Relaxed structures: C2/m Zn2V2O7(110) on R-3m B6P(10-11)

2 cells of Zn2V2O7(110) on 2 of B6P(10-11), with [1-10] along [1-10-1]; the film is strained by +0.1% and −1.9% in the plane and +1.5% along its normal. The learned potential PET-MAD placed the film on the substrate, for up to three pairs of terminations. DFT then relaxed up to 6 Å on each side of the interface, with the rest of the substrate held and the rest of the film rigid, and the same atoms of each slab alone.

The interface (96 B, 56 O, 16 P, 16 V and 16 Zn atoms), relaxed in r2SCAN+rVV10:
200
Lattice="5.2341 0 0 -1.5804 9.8099 0 0 0 51.84" pbc="T T F"
P 1.048 4.36 6.523
P 2.875 9.265 6.523
B 3.554 2.469 7.313
B 0.147 7.373 7.313
B 2.199 1.526 7.369
B 4.026 6.431 7.369
B 3.708 0.77 7.721
B 2.019 3.204 7.722
B 0.3 5.675 7.721
B 3.846 8.109 7.722
B 4.657 2.037 8.595
B 3.535 3.653 8.595
B 1.25 6.941 8.595
B 0.128 8.558 8.595
B 2.183 0.376 8.667
B 1.116 1.918 8.666
B 4.01 5.281 8.667
B 2.943 6.823 8.666
B 3.676 0.843 9.5
B 2.073 3.152 9.501
B 0.269 5.748 9.5
B 3.9 8.057 9.501
B 3.642 2.53 9.964
B 0.235 7.434 9.964
B 2.183 1.517 10.148
B 4.01 6.422 10.148
P 1.09 4.393 10.554
P 2.917 9.298 10.554
P 4.639 3.222 11.44
P 1.231 8.127 11.44
B 1.724 1.198 11.812
B 3.551 6.103 11.812
B 0.253 0.176 12.02
B 2.08 5.081 12.02
B 0.229 1.857 12.488
B 3.647 4.471 12.488
B 2.055 6.762 12.488
B 0.24 9.376 12.488
B 2.794 0.799 13.3
B 1.724 2.339 13.3
B -0.613 5.704 13.3
B 3.551 7.244 13.3
B 4.513 0.641 13.421
B 2.176 4.006 13.421
B 1.106 5.546 13.421
B -1.232 8.911 13.421
B 0.253 1.874 14.233
B 3.671 4.488 14.233
B 2.08 6.779 14.233
B 0.264 9.393 14.233
B 1.82 1.264 14.701
B 3.647 6.169 14.701
B 0.349 0.242 14.909
B 2.176 5.147 14.909
P 4.496 3.123 15.28
P 1.088 8.028 15.28
P 2.812 1.953 16.178
P -0.596 6.858 16.178
B 1.724 4.834 16.55
B 3.551 9.739 16.55
B 0.253 3.812 16.758
B 2.08 8.717 16.758
B 3.636 0.588 17.226
B 1.82 3.202 17.226
B 0.229 5.493 17.226
B 3.647 8.107 17.226
B -0.103 1.07 18.038
B 2.794 4.435 18.038
B 1.724 5.975 18.038
B -0.613 9.34 18.038
B 0.349 2.737 18.159
B 4.513 4.277 18.159
B 2.176 7.642 18.159
B 1.106 9.182 18.159
B 3.66 0.605 18.971
B 1.845 3.219 18.971
B 0.253 5.51 18.971
B 3.671 8.124 18.971
B 1.82 4.9 19.439
B 3.647 9.805 19.439
B 0.349 3.878 19.647
B 2.176 8.783 19.647
P 2.671 1.858 19.988
P -0.735 6.761 20.034
P 0.996 0.686 20.899
P 2.807 5.595 20.93
B -0.121 3.579 21.299
B 1.728 8.447 21.293
B 3.662 2.559 21.434
B 0.248 7.433 21.533
B -0.017 1.937 21.921
B 3.627 4.229 21.974
B 1.827 6.833 22.006
B 0.242 9.131 21.952
B 1.752 9.588 22.735
B 3.766 1.414 22.767
B 2.625 3.02 22.781
B 0.897 3.161 22.8
B 2.809 8.092 22.816
B -0.132 4.67 22.908
B -0.717 7.96 22.928
B 0.346 6.366 22.974
B -0.024 1.88 23.669
B 3.587 4.172 23.739
B 1.881 6.878 23.741
B 0.309 9.217 23.677
B 3.501 2.444 24.18
B 1.845 8.588 24.226
B -0.138 3.452 24.306
B 0.366 7.578 24.355
P 1.242 0.889 24.725
P 2.812 5.571 24.802
O 2.506 1.933 25.166
O 2.215 9.001 25.549
O 0.11 7.472 25.748
O 1.71 4.914 25.813
V 0.895 3.474 26.346
Zn -0.92 6.025 26.447
Zn 5.163 0.324 26.544
O -0.489 4.021 27.031
V 0.983 8.714 26.988
O 1.495 2.284 27.627
O 3.602 0.489 27.777
O 1.702 7.372 27.835
O -0.512 9.113 27.788
O 3.984 6.027 28.315
V 2.708 1.699 28.775
V 2.505 6.467 29.076
Zn -0.359 4.465 29.399
O 3.513 3.022 29.54
O 1.385 5.268 29.538
Zn -1.099 9.296 29.68
O 1.906 0.841 29.945
O 2.804 7.87 30.136
O 4.453 0.667 30.736
O 3.68 5.491 30.799
O 0.673 3.224 30.944
O -0.009 8.058 30.923
Zn 2.437 4.046 31.362
Zn 1.647 8.951 31.362
V -0.288 2.032 31.695
V -1.078 6.937 31.695
O 3.74 2.748 32.643
O 2.949 7.653 32.643
O 0.729 1.3 32.914
O -0.061 6.205 32.914
O 2.151 4.752 33.207
O 1.361 9.657 33.207
V 1.732 0.571 34.149
V 0.941 5.476 34.149
Zn 3.45 3.458 34.489
Zn 2.66 8.363 34.489
O -0.102 4.381 34.898
O -0.892 9.286 34.898
O 2.187 1.977 35.1
O 1.397 6.882 35.1
O 2.316 4.539 35.851
O 1.525 9.444 35.851
O 4.608 2.139 36.05
O 3.817 7.044 36.05
Zn 1.062 3.05 36.469
Zn 0.271 7.955 36.469
V 3.571 1.036 36.802
V 2.781 5.941 36.802
O 2.364 1.751 37.75
O 1.574 6.656 37.75
O 4.588 0.303 38.021
O 3.798 5.208 38.021
O 0.776 3.756 38.314
O -0.015 8.661 38.314
V -0.434 4.48 39.255
V -1.224 9.384 39.255
Zn 2.075 2.462 39.596
Zn 1.285 7.367 39.596
O 3.757 3.384 40.004
O 2.967 8.289 40.004
O 0.842 0.962 40.186
O 0.052 5.867 40.186
O 0.956 3.495 41.022
O 0.166 8.4 41.022
O 3.295 1.106 41.119
O 2.505 6.011 41.119
Zn -0.28 2.018 41.663
Zn -1.07 6.923 41.663
V 2.269 0.018 41.895
V 1.479 4.923 41.895
O 1.029 0.777 42.772
O 0.239 5.682 42.772
O 2.506 4.262 43.122
O 1.715 9.167 43.122
O 4.56 2.491 43.683
O 3.77 7.396 43.683
V 3.349 3.457 44.437
V 2.558 8.362 44.437
Zn 0.686 1.339 44.646
Zn -0.104 6.244 44.646
O 2.179 2.476 45.188
O 1.389 7.381 45.188
O 4.108 4.696 45.307
O 3.318 9.601 45.307

The strained slab of C2/m Zn2V2O7(110) alone (56 O, 16 V and 16 Zn atoms), relaxed in r2SCAN+rVV10:
88
Lattice="5.2341 0 0 -1.5804 9.8099 0 0 0 33.6" pbc="T T F"
O 0.465 1.789 6.972
O -0.324 6.694 6.973
O 2.403 3.991 7.099
O 1.613 8.896 7.098
Zn 4.676 0.242 7.634
Zn 3.886 5.146 7.635
V 1.222 3.025 7.852
V 0.432 7.93 7.852
O 0.019 4.001 8.607
O -0.771 8.906 8.607
O 2.048 2.218 9.169
O 1.258 7.124 9.17
O 4.318 0.809 9.499
O 3.528 5.714 9.5
V 3.088 1.561 10.399
V 2.298 6.466 10.4
Zn -0.386 4.472 10.618
Zn -1.177 9.377 10.618
O 2.052 0.479 11.172
O 1.262 5.385 11.172
O 3.604 3.004 11.253
O 2.814 7.909 11.253
O 4.496 0.636 12.078
O 3.706 5.541 12.078
O 0.812 3.094 12.249
O 0.023 7.999 12.249
Zn 2.494 4.029 12.682
Zn 1.703 8.934 12.682
V -0.231 2.015 13.015
V -1.021 6.92 13.015
O 3.796 2.731 13.964
O 3.006 7.636 13.964
O 0.786 1.283 14.234
O -0.004 6.188 14.234
O 2.208 4.735 14.528
O 1.417 9.64 14.528
V 1.788 0.554 15.469
V 0.998 5.459 15.469
Zn 3.507 3.441 15.809
Zn 2.717 8.346 15.809
O -0.045 4.364 16.218
O -0.836 9.269 16.218
O 2.244 1.96 16.421
O 1.454 6.865 16.421
O 2.372 4.522 17.172
O 1.582 9.427 17.172
O 4.664 2.122 17.37
O 3.874 7.027 17.37
Zn 1.118 3.033 17.789
Zn 0.328 7.938 17.789
V 3.628 1.019 18.122
V 2.837 5.924 18.122
O 2.421 1.734 19.07
O 1.631 6.639 19.07
O 4.645 0.286 19.341
O 3.855 5.191 19.341
O 0.832 3.739 19.634
O 0.042 8.644 19.634
V -0.377 4.463 20.576
V -1.168 9.367 20.576
Zn 2.132 2.445 20.916
Zn 1.341 7.349 20.916
O 3.813 3.367 21.325
O 3.023 8.272 21.325
O 0.899 0.945 21.507
O 0.109 5.85 21.507
O 1.013 3.478 22.343
O 0.222 8.383 22.343
O 3.352 1.089 22.439
O 2.562 5.994 22.439
Zn -0.223 2.001 22.983
Zn -1.014 6.906 22.983
V 2.326 0.001 23.215
V 1.536 4.906 23.215
O 1.086 0.76 24.092
O 0.296 5.665 24.092
O 2.562 4.245 24.443
O 1.772 9.15 24.443
O 4.616 2.475 25.003
O 3.826 7.38 25.003
V 3.405 3.44 25.758
V 2.615 8.345 25.758
Zn 0.743 1.322 25.967
Zn -0.048 6.227 25.967
O 2.236 2.459 26.509
O 1.446 7.364 26.509
O 4.165 4.679 26.627
O 3.375 9.584 26.627
